Relaxed structures from a DFT study of the aqueous equilibrium [Sn(HO2)(OH)3(H2O)2] + H2O2 ⇌ [Sn(HO2)2(OH)2(H2O)2] + H2O; ligand, in any protonation state: peroxide

They can include metastable forms and fragments. Learned potentials proposed many of the starting structures.

A dissolved species (8 H, 8 O and 1 Sn atoms, singlet), relaxed in B3LYP-D4 in a continuum of water:
17
pbc="F F F"
Sn -0.011 -0.685 0.113
O -1.079 -0.068 1.804
O -0.445 1.078 2.428
O -1.516 -0.177 -1.242
O -1.701 1.25 -1.391
O -0.568 -2.616 0.101
O 0.592 1.489 -0.042
O 1.74 -1.066 1.019
O 1.178 -0.905 -1.812
H 0.162 0.672 3.073
H -2.438 1.441 -0.782
H -1.46 -2.729 -0.263
H -0.131 1.862 -0.601
H 0.417 1.818 0.869
H 2.308 -0.28 1.041
H 2.122 -0.68 -1.744
H 0.829 -0.404 -2.57

A dissolved species (8 H, 8 O and 1 Sn atoms, singlet), relaxed in B3LYP-D4 in a continuum of water:
17
pbc="F F F"
Sn -0.023 0.338 -0.033
O 1.748 1.169 -0.759
O 2.928 0.532 -0.21
O -0.24 -0.548 -1.908
O -1.548 -1.13 -2.121
O 0.213 0.687 1.941
O 1.275 -1.465 0.406
O -1.269 1.849 -0.529
O -1.635 -1.121 0.506
H 3.144 1.091 0.559
H -2.046 -0.409 -2.549
H -0.208 1.527 2.185
H 2.183 -1.088 0.332
H 1.194 -1.801 1.316
H -1.336 2.496 0.191
H -2.019 -1.372 -0.369
H -2.361 -0.755 1.041

A dissolved species (8 H, 8 O and 1 Sn atoms, singlet), relaxed in B3LYP-D4 in a continuum of water:
17
pbc="F F F"
Sn 0.419 -0.131 -0.41
O -1.143 1.14 -0.94
O -1.413 2.101 0.111
O -0.529 -0.724 1.356
O -1.863 -0.174 1.538
O 1.241 0.237 -2.212
O 1.208 1.739 0.549
O -0.755 -1.79 -1.374
O 1.99 -1.239 0.198
H -1.856 0.029 2.49
H -0.998 -2.525 -0.784
H 0.395 2.285 0.669
H -1.836 1.525 0.792
H 1.858 -1.597 1.09
H 2.034 -0.309 -2.338
H -0.355 -2.19 -2.167
H 1.602 1.625 1.431

A dissolved species (8 H, 8 O and 1 Sn atoms, singlet), relaxed in B3LYP-D4 in a continuum of water:
17
pbc="F F F"
Sn -0.086 0.317 0.08
O -0.164 1.763 -1.401
O -0.081 3.073 -0.787
O 1.512 -0.565 -0.929
O 2.095 -1.671 -0.199
O -1.873 0.625 0.959
O -0.131 -1.612 1.228
O 1.146 1.124 1.46
O -1.269 -0.879 -1.487
H 0.867 3.286 -0.856
H 2.829 -1.251 0.287
H -2.334 1.363 0.529
H -0.877 -2.197 1.008
H 0.689 -2.072 0.932
H 0.637 1.543 2.172
H -2.145 -1.173 -1.182
H -0.814 -1.674 -1.814

A dissolved species (8 H, 8 O and 1 Sn atoms, singlet), relaxed in B3LYP-D4 in a continuum of water:
17
pbc="F F F"
Sn 0.152 -0.683 0.089
O -0.865 -0.867 -1.718
O -2.01 0.009 -1.844
O 1.224 0.062 1.712
O 2.002 1.243 1.418
O 1.675 0.482 -1.089
O -1.273 -1.5 1.264
O 1.284 -2.292 -0.35
O -0.871 1.354 0.11
H 1.402 1.97 1.669
H 2.072 1.087 -0.418
H 1.302 1.043 -1.791
H -1.318 -1.049 2.122
H -2.752 -0.554 -1.554
H 0.876 -3.096 0.011
H -1.329 1.552 0.945
H -1.571 1.238 -0.576

A dissolved species (6 H, 7 O and 1 Sn atoms, singlet), relaxed in B3LYP-D4 in a continuum of water:
14
pbc="F F F"
Sn -0.706 -0.444 -0.312
O -1.298 1.412 0.339
O -0.277 2.432 0.281
O 1.834 -1.353 0.934
O 0.428 -1.676 0.882
O 1.245 0.545 -0.832
O -0.945 -0.9 -2.228
O -2.428 -1.32 0.225
H -0.046 2.549 1.221
H 1.927 -0.969 1.826
H 1.904 0.093 -0.256
H 1.149 1.467 -0.498
H -0.206 -0.574 -2.766
H -2.581 -1.263 1.182

A dissolved species (8 H, 8 O and 1 Sn atoms, singlet), relaxed in B3LYP-D4 in a continuum of water:
17
pbc="F F F"
Sn -0.598 -0.369 -0.581
O -1.347 1.578 -0.563
O -0.372 2.6 -0.25
O 1.236 -2.06 1.079
O 0.562 -2.063 -0.201
O 1.394 0.711 -0.686
O -0.401 -0.099 1.664
O -0.577 -0.702 -2.567
O -2.435 -1.164 -0.374
H -0.533 2.773 0.696
H 2.142 -1.784 0.849
H 2.044 0.44 -0.014
H 1.144 1.645 -0.481
H -0.103 0.783 1.948
H 0.319 -0.735 1.897
H 0.287 -0.49 -2.952
H -2.762 -1.065 0.534

A dissolved species (8 H, 8 O and 1 Sn atoms, singlet), relaxed in B3LYP-D4 in a continuum of water:
17
pbc="F F F"
Sn -0.266 0.127 -0.176
O -0.302 1.13 1.649
O 0.616 0.562 2.614
O 1.116 -0.527 -2.677
O -0.212 -0.649 -2.111
O -1.829 -1.41 0.331
O 1.307 1.536 -0.948
O 1.113 -1.222 0.425
O -1.778 1.321 -0.779
H 0.023 0.055 3.197
H 1.551 -1.357 -2.411
H -2.691 -1.056 0.615
H -1.565 -2.067 1
H 1.695 1.055 -1.713
H 2.038 1.705 -0.327
H 1.356 -0.995 1.339
H -2.171 1.791 -0.027

A dissolved species (8 H, 8 O and 1 Sn atoms, singlet), relaxed in B3LYP-D4 in a continuum of water:
17
pbc="F F F"
Sn -0.16 0.624 0.124
O 0.754 -0.116 -2.932
O 1.403 0.309 -1.715
O -1.284 -0.667 2.513
O -1.517 0.502 1.689
O -1.355 0.092 -1.428
O -0.395 2.562 -0.336
O 0.161 -1.618 0.45
O 1.576 0.831 1.111
H -1.847 -0.724 -1.239
H -0.321 -1.785 1.292
H -0.738 -0.316 3.241
H 1.946 -0.028 1.371
H 0.199 3.12 0.19
H -0.191 -0.165 -2.593
H -0.245 -2.192 -0.223
H 2.013 -0.429 -1.516

A dissolved species (8 H, 8 O and 1 Sn atoms, singlet), relaxed in B3LYP-D4 in a continuum of water:
17
pbc="F F F"
Sn -0.57 -0.638 0.092
O 1.567 -0.083 -2.331
O 1.651 -0.281 -0.906
O 0.804 2.182 1.091
O -0.264 1.824 0.195
O -1.001 -0.207 -1.828
O 0.537 -0.342 1.762
O -0.344 -2.592 -0.271
O -2.393 -0.326 0.858
H 0.57 -0.035 -2.43
H 2.028 0.561 -0.581
H 0.915 1.312 1.573
H -1.053 2.228 0.606
H -1.486 0.631 -1.907
H 1.337 -0.894 1.765
H 0.063 -3.045 0.486
H -2.363 -0.293 1.828

A dissolved species (8 H, 8 O and 1 Sn atoms, singlet), relaxed in B3LYP-D4 in a continuum of water:
17
pbc="F F F"
Sn 0.003 0.663 0.354
O 1.081 0.255 -2.701
O 1.678 0.489 -1.41
O -2.405 -0.53 1.475
O -1.38 0.417 1.863
O -1.105 0.205 -1.284
O -0.009 2.646 0.032
O 0.417 -1.604 0.407
O 1.66 0.823 1.469
H -1.62 -0.61 -1.17
H 0.611 -1.962 1.292
H -2.103 -1.353 1.9
H 1.833 0.021 1.986
H -0.735 2.896 -0.562
H 0.127 0.123 -2.418
H -0.28 -2.172 0.036
H 2.228 -0.306 -1.268

A dissolved species with 12 outer waters (32 H, 20 O and 1 Sn atoms, singlet), relaxed in B3LYP-D4 in a continuum of water:
53
pbc="F F F"
Sn 0.137 -0.777 0.372
O -1.061 -0.11 1.961
O -0.652 1.197 2.438
O -1.346 -0.429 -1.069
O -1.326 0.901 -1.637
O -0.488 -2.69 0.535
O 0.57 1.419 0.103
O 1.759 -0.942 1.558
O 1.439 -1.115 -1.336
H -0.171 0.979 3.296
H -2.255 1.233 -1.41
H -1.249 -2.881 -0.037
H -0.104 1.657 -0.585
H 0.239 1.776 0.965
H 2.603 -0.862 1.072
H 2.402 -0.945 -1.118
H 1.209 -0.564 -2.153
O 3.221 2.122 -0.766
H 3.103 2.202 -1.744
H 2.314 1.986 -0.426
O -2.972 2.551 3.243
H -2.99 3.426 2.827
H -2.109 2.161 2.973
O -3.714 1.652 -0.905
H -3.774 1.193 -0.02
H -4.407 1.252 -1.452
O -3.709 0.447 1.501
H -2.773 0.14 1.593
H -3.738 1.206 2.121
O -0.228 -1.504 -5.079
H -0.843 -1.846 -4.379
H -0.803 -1.172 -5.786
O 3.823 -0.475 -0.4
H 3.763 0.508 -0.547
H 4.675 -0.765 -0.759
O -1.709 -2.327 -2.951
H -2.666 -2.416 -3.07
H -1.596 -1.61 -2.273
O 1.475 -1.853 4.019
H 1.689 -1.562 3.087
H 2.298 -2.209 4.387
O 2.824 2.148 -3.496
H 2.517 2.993 -3.857
H 2.043 1.545 -3.548
O 0.49 0.57 4.734
H 1.221 1.163 4.968
H 0.911 -0.316 4.582
O 0.742 0.372 -3.385
H -0.074 0.722 -2.968
H 0.429 -0.242 -4.099
O -0.617 -3.576 3.158
H 0.105 -3.042 3.55
H -0.625 -3.292 2.214
